Relaxed structures: GaS on ZnPS3

In the stack, the two sheets are strained by up to about 3% to share a cell.

The stack (Ga38P14S80Zn14), relaxed in r2SCAN+rVV10:
146
Lattice="15.6508 0 0 -7.8254 13.554 0 0 0 25.3024" pbc="T T F"
S 8.581 0.653 6.998
S 11.91 1.293 6.997
S -0.37 1.919 6.997
S 2.992 2.588 6.998
S 6.32 3.23 7
S 9.69 3.855 7
S -2.597 4.524 6.998
S 0.731 5.166 6.998
S 4.101 5.791 6.997
S 7.463 6.461 6.999
S 10.791 7.101 6.997
S -1.49 7.727 6.998
S 1.873 8.398 6.998
S 5.203 9.039 6.997
S 8.571 9.664 6.997
S -3.716 10.334 6.997
S -0.387 10.975 6.999
S 2.982 11.601 6.998
S 6.345 12.27 6.997
S -5.977 12.909 6.998
S -2.608 13.536 6.999
P 10.062 1.933 7.509
P 4.47 3.87 7.509
P -1.118 5.806 7.508
P 8.943 7.743 7.508
P 3.353 9.68 7.507
P -2.237 11.615 7.508
P 7.824 13.551 7.506
Zn 3.353 0.643 8.594
Zn 6.706 1.289 8.593
Zn 13.415 2.58 8.594
Zn 1.117 3.227 8.593
Zn 7.825 4.517 8.594
Zn 11.18 5.162 8.593
Zn 2.235 6.453 8.593
Zn 5.589 7.099 8.593
Zn -3.355 8.389 8.593
Zn -0.001 9.034 8.594
Zn 6.707 10.326 8.595
Zn -5.59 10.97 8.593
Zn 1.118 12.262 8.594
Zn 4.471 12.907 8.593
P 10.062 1.932 9.7
P 4.469 3.87 9.701
P -1.118 5.806 9.7
P 8.943 7.744 9.699
P 3.353 9.68 9.698
P -2.239 11.614 9.7
P 7.823 13.55 9.697
S 10.43 0.004 10.201
S 13.796 0.646 10.191
S 1.483 1.274 10.197
S 4.842 1.948 10.207
S 8.213 2.573 10.203
S 11.54 3.214 10.21
S -0.745 3.883 10.205
S 2.615 4.512 10.204
S 5.95 5.15 10.21
S 9.311 5.821 10.206
S -2.975 6.441 10.192
S 0.358 7.093 10.206
S 3.725 7.751 10.186
S 7.093 8.384 10.208
S 10.429 9.03 10.192
S -1.862 9.689 10.203
S 1.503 10.319 10.207
S 4.835 10.959 10.207
S 8.188 11.625 10.201
S -4.089 12.256 10.209
S -0.76 12.899 10.195
S 4.428 0.642 13.713
S 10.605 1.362 13.711
S 1.13 2.077 13.716
S 7.306 2.788 13.716
S 13.489 3.499 13.709
S 4.021 4.21 13.71
S 10.197 4.924 13.71
S 0.722 5.638 13.71
S 6.901 6.353 13.708
S -2.571 7.068 13.72
S 3.604 7.781 13.724
S 9.779 8.488 13.718
S 0.31 9.204 13.711
S 6.486 9.921 13.708
S -2.987 10.635 13.711
S 3.193 11.346 13.71
S -6.276 12.06 13.714
S -0.098 12.773 13.722
S 6.078 13.482 13.718
Ga 0.312 0.169 14.786
Ga 6.487 0.884 14.786
Ga 12.666 1.598 14.784
Ga 3.192 2.308 14.782
Ga 9.37 3.027 14.782
Ga -0.104 3.739 14.785
Ga 6.076 4.452 14.785
Ga 12.253 5.161 14.783
Ga 2.782 5.875 14.782
Ga 8.958 6.586 14.785
Ga -0.512 7.303 14.785
Ga 5.667 8.018 14.783
Ga -3.808 8.731 14.785
Ga 2.367 9.446 14.787
Ga 8.544 10.157 14.783
Ga -0.926 10.868 14.782
Ga 5.253 11.582 14.783
Ga -4.22 12.298 14.785
Ga 1.959 13.01 14.784
Ga 0.311 0.169 17.228
Ga 6.488 0.884 17.227
Ga 12.665 1.596 17.228
Ga 3.192 2.31 17.226
Ga 9.37 3.025 17.225
Ga -0.103 3.738 17.226
Ga 6.075 4.452 17.227
Ga 12.253 5.162 17.225
Ga 2.783 5.876 17.225
Ga 8.959 6.588 17.226
Ga -0.513 7.302 17.226
Ga 5.666 8.018 17.226
Ga -3.809 8.73 17.227
Ga 2.369 9.445 17.228
Ga 8.546 10.155 17.226
Ga -0.926 10.87 17.224
Ga 5.253 11.584 17.224
Ga -4.221 12.296 17.226
Ga 1.959 13.012 17.226
S 4.427 0.645 18.295
S 10.606 1.362 18.297
S 1.132 2.072 18.296
S 7.31 2.788 18.296
S 13.49 3.498 18.298
S 4.016 4.212 18.297
S 10.195 4.925 18.296
S 0.724 5.639 18.296
S 6.9 6.352 18.298
S -2.573 7.064 18.295
S 3.607 7.78 18.295
S 9.782 8.49 18.296
S 0.309 9.206 18.295
S 6.489 9.919 18.297
S -2.985 10.632 18.295
S 3.194 11.347 18.296
S -6.281 12.057 18.296
S -0.101 12.772 18.294
S 6.076 13.486 18.297
